Relaxed crystal structures

Rb3MnBr5 (I4/mcm), relaxed in r2SCAN:
{"group": "I4/mcm", "cell": {"a": 9.219, "c": 15.249}, "sites": [["Rb", "4a", 0, 0, 0.25], ["Rb", "8h", 0.1577, 0.6577, 0], ["Mn", "4b", 0, 0.5, 0.25], ["Br", "4c", 0, 0, 0], ["Br", "16l", 0.1502, 0.6502, 0.3499]]}

V3SeCl7 (P3m1), relaxed in r2SCAN:
{"group": "P3m1", "cell": {"a": 6.963, "c": 6.141}, "sites": [["V", "3d", 0.1576, 0.8424, 0], ["Se", "1a", 0, 0, 0.2582], ["Cl", "1b", "1/3", "2/3", 0.7741], ["Cl", "3d", 0.4948, 0.5052, 0.2042], ["Cl", "3d", 0.8401, 0.1599, 0.7726]]}

V3SeCl7 (P63mc), relaxed in r2SCAN:
{"group": "P6_3mc", "cell": {"a": 6.969, "c": 12.205}, "sites": [["V", "6c", 0.8243, 0.1757, 0.25], ["Se", "2b", "1/3", "2/3", 0.88], ["Cl", "2a", 0, 0, 0.1363], ["Cl", "6c", 0.1616, 0.8384, 0.3523], ["Cl", "6c", 0.5075, 0.4925, 0.1354]]}
